Relaxed surfaces of BiPO4 (C2/c)

Miller indices refer to the conventional cell with roughly a = 11.2 Å, b = 4.6 Å, c = 5.0 Å, beta = 103.0°. A slab's termination, or an adsorbate's site, needn't be the most stable one. Unless it was free, the lattice is the bulk crystal's, which may come from another functional.

A (310) slab (16 Bi, 64 O and 16 P atoms), relaxed in r2SCAN with the first 38 atoms held:
96
Lattice="8.7894 0 0 1.6971 9.8933 0 0 0 25.6508" pbc="T T F"
Bi 0.661 0.121 10.834
Bi 1.51 5.068 10.834
O 7.478 1.084 11.035
O 8.327 6.03 11.035
O 6.261 4.834 11.234
O 7.11 9.781 11.234
O 5.592 2.403 11.427
O 6.44 7.35 11.427
P 4.731 3.996 11.591
P 5.58 8.943 11.591
O 3.023 0.643 11.755
O 3.871 5.589 11.755
O 3.202 3.158 11.948
O 4.05 8.105 11.948
O 1.136 1.962 12.147
O 1.985 6.908 12.147
Bi 7.953 2.924 12.348
Bi 8.802 7.871 12.348
O 9.489 4.583 12.825
O 10.338 9.529 12.825
P 2.532 1.827 12.99
P 3.38 6.774 12.99
O 5.212 4.019 13.155
O 6.061 8.965 13.155
Bi 5.9 0.73 13.632
Bi 6.748 5.677 13.632
O 3.927 1.693 13.833
O 4.776 6.64 13.833
O 1.862 0.497 14.032
O 2.71 5.443 14.032
O 2.041 3.012 14.225
O 2.889 7.959 14.225
P 1.181 4.605 14.389
P 2.029 9.552 14.389
O 8.261 1.252 14.553
O 9.11 6.198 14.553
O 8.44 3.767 14.746
O 9.289 8.714 14.746
O 3.982 9.707 5.632
P 4.338 9.348 7.006
Bi 5.758 0.748 7.157
P 1.492 5.517 7.255
O 5.89 9.299 7.293
O 4.144 2.594 7.357
O 3.866 7.924 7.478
O 8.897 8.62 7.507
O 9.341 4.147 7.699
O 7.104 3.021 7.86
Bi 5.037 4.464 7.877
O 2.822 5.104 7.963
O 2.013 0.437 8.101
O 9.723 6.472 8.536
P 8.113 3.821 8.636
P 8.893 7.842 8.771
O 6.711 0.689 9.04
Bi 2.845 2.205 9.029
O 7.381 5.137 8.953
O 7.478 7.466 9.221
O 5.479 6.266 9.393
O 4.622 1.315 9.459
Bi 3.791 7.425 9.57
O 8.711 3.264 9.937
O 4.321 3.967 9.952
O 9.635 8.342 10.045
O 5.156 8.943 10.05
P 5.911 1.117 10.345
P 6.836 6.21 10.269
O 6.44 2.576 14.687
O 7.3 7.534 14.704
Bi 4.083 3.54 15.186
Bi 4.962 8.502 15.23
P 7.842 2.499 15.556
P 8.707 7.465 15.608
O 5.142 0.233 15.682
O 6.134 5.208 15.723
O 2.471 9.508 15.937
O 1.626 4.528 15.962
O 9.973 7.234 16.509
O 9.054 2.289 16.614
O 6.86 2.925 16.78
O 7.784 7.816 16.863
O 3.996 2.105 16.955
P 4.572 0.713 17.062
P 5.567 5.579 17.114
O 5.017 6.999 17.125
O 4.382 4.64 17.406
Bi 2.285 5.833 17.537
O 5.157 9.631 17.455
Bi 0.97 0.558 17.881
O 5.735 0.615 18.099
O 6.671 5.362 18.215
Bi 8.075 3.636 18.306
O 9.516 4.971 18.715
O 10.101 9.059 18.683
Bi 8.128 8.6 18.767
O 8.499 2.036 19.381

A (31-1) slab (8 Bi, 32 O and 8 P atoms), relaxed in r2SCAN with the first 19 atoms held:
48
Lattice="6.776 0 0 -1.0814 6.6952 0 0 0 24.8601" pbc="T T F"
O 2.87 2.388 10.631
O 2.379 0.093 11.112
Bi 4.077 6.646 11.211
P 1.532 1.694 11.266
Bi 4.681 3.437 11.322
P 0.991 5.041 11.266
O 0.684 3.295 11.421
O 0.193 1 11.902
O 2.5 4.887 12.268
O 4.55 1.531 12.622
O 0.048 5.212 12.592
O 2.098 1.856 12.946
O 4.405 5.743 13.312
O 3.915 3.449 13.793
P 3.608 1.702 13.948
Bi -0.082 3.307 13.892
P 3.067 5.049 13.948
Bi 0.522 0.097 14.003
O 2.219 6.65 14.102
Bi 1.373 6.236 6.799
O 1.912 4.304 6.93
O 5.619 1.248 7.151
O 3.567 2.467 7.693
O -0.438 6.042 7.925
P 4.594 1.386 8.201
O 3.695 0.112 8.386
O -0.257 3.592 8.404
Bi 1.852 3.179 8.698
P 5.889 4.9 8.829
O 4.405 4.747 9.07
O 0.96 1.552 9.704
O 5.075 1.707 9.667
O 1.884 4.853 9.934
O -0.468 5.23 10.348
O 1.697 4.331 14.585
O 5.202 1.428 15.006
O 2.765 1.944 15.31
O 3.677 5.223 15.405
O -0.594 5.056 15.598
O 0.08 2.677 16.288
P 5.785 1.64 16.456
O 6.609 0.343 16.815
Bi 2.392 4.594 16.892
P 5.761 5.417 17.06
Bi 2.718 0.969 17.24
O 4.733 1.853 17.51
O 4.55 4.828 17.72
O 0.183 5.42 17.964

A (31-1) slab (8 Bi, 32 O and 8 P atoms), relaxed in r2SCAN with the first 19 atoms held:
48
Lattice="6.776 0 0 -1.0814 6.6952 0 0 0 24.8601" pbc="T T F"
O 2.87 2.388 10.631
O 2.379 0.093 11.112
Bi 4.077 6.646 11.211
P 1.532 1.694 11.266
Bi 4.681 3.437 11.322
P 0.991 5.041 11.266
O 0.684 3.295 11.421
O 0.193 1 11.902
O 2.5 4.887 12.268
O 4.55 1.531 12.622
O 0.048 5.212 12.592
O 2.098 1.856 12.946
O 4.405 5.743 13.312
O 3.915 3.449 13.793
P 3.608 1.702 13.948
Bi -0.082 3.307 13.892
P 3.067 5.049 13.948
Bi 0.522 0.097 14.003
O 2.219 6.65 14.102
Bi 1.366 6.27 6.8
O 1.905 4.34 6.903
O 5.658 1.237 7.185
O 3.628 2.513 7.693
O -0.43 6.06 7.945
P 4.612 1.407 8.211
O 3.687 0.15 8.393
O -0.281 3.604 8.404
Bi 1.847 3.181 8.67
P 5.885 4.915 8.837
O 4.4 4.785 9.094
O 0.951 1.549 9.72
O 5.082 1.715 9.691
O 1.881 4.849 9.94
O -0.469 5.23 10.362
O 1.702 4.323 14.599
O 5.246 1.408 15.036
O 2.798 1.952 15.328
O 3.667 5.231 15.415
O -0.61 5.005 15.576
O 0.115 2.646 16.356
P 5.83 1.595 16.484
O 6.669 0.295 16.83
Bi 2.402 4.498 16.869
P 5.785 5.356 17.047
Bi 2.745 0.934 17.228
O 4.766 1.764 17.539
O 4.57 4.778 17.712
O 0.222 5.331 17.932

A (20-1) slab (6 Bi, 24 O and 6 P atoms), relaxed in r2SCAN with the first 16 atoms held:
36
Lattice="4.5614 0 0 2.2807 6.3806 0 0 0 26.8828" pbc="T T F"
O 2.438 5.54 11.243
O 5.114 1.623 11.294
Bi 3.327 2.907 11.409
O 5.114 4.191 11.525
O 2.438 0.274 11.576
P 5.702 5.403 12.454
O 2.123 4.151 13.333
O 4.009 0.233 13.384
Bi 1.234 1.518 13.499
O 4.009 2.802 13.614
O 4.404 5.265 13.665
P 3.421 4.013 14.544
O 2.438 2.762 15.423
O 2.833 5.224 15.473
Bi 3.327 0.128 15.589
O 0.553 1.412 15.704
O 2.933 2.286 5.888
O 3.063 4.705 6.81
P 3.416 3.235 6.988
Bi 1.472 1.114 7.212
O 4.944 3.146 7.194
O 2.701 2.666 8.296
Bi 5.982 5.191 8.505
O 4.705 0.781 9.229
O 4.092 5.67 9.5
P 1.053 0.24 10.543
O 4.716 3.939 15.667
P 1.123 2.57 16.7
O 1.967 1.333 17.481
O 4.339 2.526 17.603
O 1.668 3.763 17.61
Bi 3.59 4.546 17.784
O 6.152 6.335 17.853
P 2.85 0.766 18.706
O 4.229 6.129 19.426
O 3.287 1.779 19.706
